Relaxed crystal structures

SiS2 (I-42d), relaxed in HSE06:
{"group": "I-42d", "cell": {"a": 5.595, "c": 8.664}, "sites": [["Si", "4a", 0, 0, 0], ["S", "8d", 0.2139, 0.25, 0.125]]}

SiS (Cmcm), relaxed in HSE06:
{"group": "Cmcm", "cell": {"a": 3.31, "b": 15.532, "c": 3.962}, "sites": [["Si", "4c", 0, 0.0421, 0.25], ["S", "4c", 0, 0.6305, 0.25]]}
